Relaxed point defects in GeO2 (P42/mnm)

Each is one defect in a periodic cell, named by the atoms that it adds and removes. Nearby atoms may have rearranged, and its site needn't be the most stable one. Unless it was free, the lattice is the bulk crystal's, which may come from another functional.

One O vacancy (Ge32O63), relaxed in r2SCAN:
95
Lattice="0 8.8211 -5.7402 8.8211 0 -5.7402 0 -8.8211 -5.7402" pbc="T T T"
O 8.002 0.879 -15.819
O 7.479 -1.342 -14.368
O 5.772 1.342 -14.357
Ge 4.411 0 -14.348
O 7.962 -3.539 -12.919
Ge 6.62 -2.201 -12.915
O 5.282 -0.859 -12.919
O 3.566 0.835 -12.898
O 7.965 0.856 -12.919
Ge 6.618 2.209 -12.918
O 7.958 5.263 -12.917
O 7.449 -5.739 -11.48
Ge 8.81 -4.387 -11.48
O 5.758 -3.063 -11.48
O 3.082 -1.372 -11.48
O 7.476 -1.345 -11.48
Ge 4.434 -0.011 -11.48
O 5.769 1.352 -11.48
O 7.479 3.059 -11.48
Ge 8.82 4.405 -11.48
O 0.879 -0.819 -10.078
O 3.566 0.835 -10.063
Ge 2.172 2.172 -10.144
Ge 6.607 -6.602 -10.05
O 5.251 -5.276 -10.043
O 3.545 -3.57 -10.043
O 7.962 -3.539 -10.042
Ge 2.219 -2.214 -10.05
Ge 6.62 -2.201 -10.046
O 5.282 -0.859 -10.042
O 7.965 0.856 -10.042
Ge 6.618 2.209 -10.043
O 5.292 3.568 -10.034
O 3.568 5.292 -10.034
O 7.958 5.263 -10.044
Ge 6.589 6.589 -10.024
O 3.042 3.042 -8.651
O 3.042 -5.779 -8.57
O 7.479 -5.767 -8.619
Ge 0 -4.41 -8.608
Ge 4.384 -4.437 -8.603
O 5.754 -3.067 -8.625
O 1.342 -3.049 -8.617
O 3.055 -1.342 -8.619
O 7.479 -1.342 -8.593
Ge 0.014 0.014 -8.61
Ge 4.411 0 -8.612
O 1.343 1.343 -8.616
O 5.772 1.342 -8.604
O 7.479 3.055 -8.602
Ge 4.384 4.384 -8.617
O 5.754 5.754 -8.595
O 0.835 -5.255 -7.158
O 5.292 -5.253 -7.186
O 3.568 -3.529 -7.186
Ge 2.209 -2.203 -7.178
Ge 6.589 -2.232 -7.197
O 0.856 -0.856 -7.178
O 5.263 -0.863 -7.176
O 3.559 0.857 -7.179
Ge 2.208 2.208 -7.194
Ge 6.607 2.219 -7.171
O 5.251 3.545 -7.177
O 0.857 3.559 -7.179
O 3.545 5.251 -7.177
Ge 2.219 6.607 -7.171
Ge 2.172 -6.649 -7.077
O 8.002 0.879 -7.142
O 3.128 -5.693 -5.74
Ge 4.428 -4.393 -5.74
O 1.352 -3.052 -5.74
O 5.756 -3.065 -5.74
O 7.435 -1.386 -5.74
O 3.059 -1.342 -5.74
Ge 8.712 -0.109 -5.74
Ge 0.007 0.007 -5.74
Ge 4.405 -0.001 -5.74
O 5.769 1.338 -5.74
O 1.353 1.353 -5.74
O 3.058 3.058 -5.74
Ge 4.407 4.407 -5.74
O 1.338 5.769 -5.74
O 0.835 -5.255 -4.322
Ge 2.209 -2.203 -4.303
O 0.856 -0.856 -4.302
O 5.263 -0.863 -4.304
O 3.559 0.857 -4.301
Ge 2.208 2.208 -4.286
O 0.857 3.559 -4.301
Ge 0 -4.41 -2.872
O 1.342 -3.049 -2.864
O 3.055 -1.342 -2.862
Ge 0.014 0.014 -2.87
O 1.343 1.343 -2.864
O 0.879 -0.819 -1.402
